Relaxed structures from a DFT study of the etch step (*N)2(*NH)Hf(NH2) + HF(g) + H2O(g) → (*N)2(*NH)HfF + H2O(g) + NH3(g) (HF replacing NH2, with H2O as the proton's relay; Hf in place of the reacting Si atom; the site also has a dative bond to *NH) on β-Si3N4(0001) with 6.0 NH2 and 6.0 NH per nm²

They can include metastable forms, forms that only their symmetry keeps from distorting, and reference structures, such as a clean host or a free molecule. Many lattices were held, and may come from another functional. Learned potentials proposed many of the starting structures, and made any amorphous part.

A slab (1 F, 43 H, 1 Hf, 68 N and 44 Si atoms), relaxed in r2SCAN+rVV10 with the first 60 atoms held:
157
Lattice="13.1581 0 0 -6.5791 11.3953 0 0 0 25" pbc="T T F"
H 10.907 0.976 6
H 6.859 1.361 6
H 1.971 1.461 6
H 4.328 4.775 6
H 0.28 5.159 6
H 8.55 5.26 6
H -2.251 8.573 6
H 6.859 8.958 6
H 1.971 9.058 6
H 4.546 1.866 6.36
H -0.657 2.727 6.36
H 9.269 3.005 6.359
H -2.033 5.664 6.36
H 5.922 6.525 6.36
H 2.689 6.803 6.359
H 4.546 9.463 6.36
H -0.657 10.323 6.36
H -3.89 10.602 6.359
N 8.772 0 7.197
Si 10.487 0.212 7.197
Si 7.731 1.379 7.197
Si 1.52 2.207 7.197
N -0.203 2.392 7.197
N 4.609 2.426 7.197
N 8.752 2.779 7.197
N 2.193 3.798 7.197
Si 3.908 4.011 7.197
Si 1.152 5.177 7.197
Si 8.099 6.006 7.197
N -1.97 6.225 7.197
N 6.376 6.191 7.197
N 2.173 6.577 7.197
N -4.386 7.597 7.197
Si -2.672 7.809 7.197
Si 7.731 8.975 7.197
Si 1.52 9.804 7.197
N -0.203 9.989 7.197
N 4.609 10.023 7.197
N -4.406 10.375 7.197
N 4.386 0 8.649
N 10.985 1.02 8.649
N 1.97 1.372 8.649
N 6.783 1.406 8.649
Si 5.059 1.591 8.649
Si -1.152 2.42 8.649
Si 9.251 3.586 8.649
N -2.193 3.799 8.649
N 4.406 4.818 8.649
N 0.203 5.205 8.649
N 8.549 5.171 8.649
Si -1.52 5.389 8.649
Si 5.427 6.218 8.649
Si 2.672 7.384 8.649
N 4.386 7.597 8.649
N -2.173 8.617 8.649
N 1.97 8.969 8.649
N 6.782 9.003 8.649
Si 5.059 9.188 8.649
Si -1.152 10.017 8.649
Si -3.908 11.183 8.649
N 8.764 0.02 10.139
Si 10.491 0.214 10.108
Si 7.726 1.41 10.113
Si 1.51 2.207 10.096
N -0.219 2.398 10.107
N 4.61 2.413 10.099
N 8.754 2.808 10.107
N 2.197 3.804 10.145
Si 3.914 4.004 10.109
Si 1.159 5.191 10.114
Si 8.084 5.996 10.103
N -1.952 6.21 10.099
N 6.36 6.191 10.093
N 2.183 6.596 10.1
N 8.771 7.578 10.131
Si -2.668 7.791 10.097
Si 7.737 8.961 10.094
Si 1.518 9.817 10.096
N -0.205 9.981 10.085
N 4.612 10.019 10.092
N -4.357 10.313 10.057
N 2.013 1.292 11.417
Si 5.032 1.561 11.548
N -2.171 8.601 11.547
Si -1.14 9.98 11.539
Si -3.876 11.15 11.475
N 10.982 1.015 11.565
N 6.766 1.455 11.578
Si -1.138 2.406 11.595
Si 9.259 3.619 11.568
N 4.434 4.795 11.575
N 0.23 5.223 11.58
N 8.54 5.192 11.568
Si -1.491 5.391 11.568
Si 5.422 6.219 11.557
Si 2.671 7.42 11.553
N 4.393 7.611 11.641
N 1.964 8.995 11.551
N 6.806 9.058 11.558
Si 5.079 9.203 11.555
N -2.168 11.352 11.612
N -2.18 3.804 11.666
N 4.334 2.35 12.939
N -2.023 6.273 12.936
N 6.442 6.276 12.925
N 2.167 6.582 12.949
N -0.149 10 12.93
N 4.558 10.067 12.936
Si 10.467 0.241 13.027
Si 7.722 1.387 13.023
N -0.168 2.358 13.011
N 8.745 2.752 12.955
Si 8.135 6.073 13.009
Si -2.671 7.848 13.021
Si 7.724 9.047 13.031
Si 1.546 9.814 13.019
N -4.437 10.472 12.97
Si 3.919 4.05 13.057
Si 1.153 5.199 13.06
N 8.753 0.016 13.181
N -4.381 7.678 13.172
Hf 1.796 1.922 13.338
N 2.244 3.913 13.315
H 9.513 2.672 13.626
H -2.423 5.643 13.632
H 2.923 6.551 13.631
H 6.097 6.962 13.598
H 4.178 9.43 13.636
H -0.567 10.588 13.644
H -0.512 3.072 13.66
H -3.679 10.394 13.652
H 4.78 1.955 13.769
N 6.702 1.421 14.437
N 4.57 4.808 14.446
N 0.125 5.145 14.445
N 8.695 5.253 14.421
N -2.229 8.753 14.426
N 2.101 9.005 14.439
N 6.73 8.951 14.438
N 10.858 1.13 14.453
H 8.444 4.282 14.543
H 5.532 5.109 14.491
H 11.827 1.353 14.633
H -0.553 5.881 14.577
H 1.786 8.058 14.599
H -1.247 8.867 14.634
H 6.094 9.719 14.605
H 6.47 2.341 14.793
F 2.137 1.24 15.144
H 7.022 0.848 15.207
H 10.377 0.826 15.289
H 4.164 4.569 15.339
H 0.596 4.904 15.306
H 8.646 5.772 15.287
H -2.755 8.521 15.258
H 7.248 8.733 15.28
H 2.086 9.557 15.286
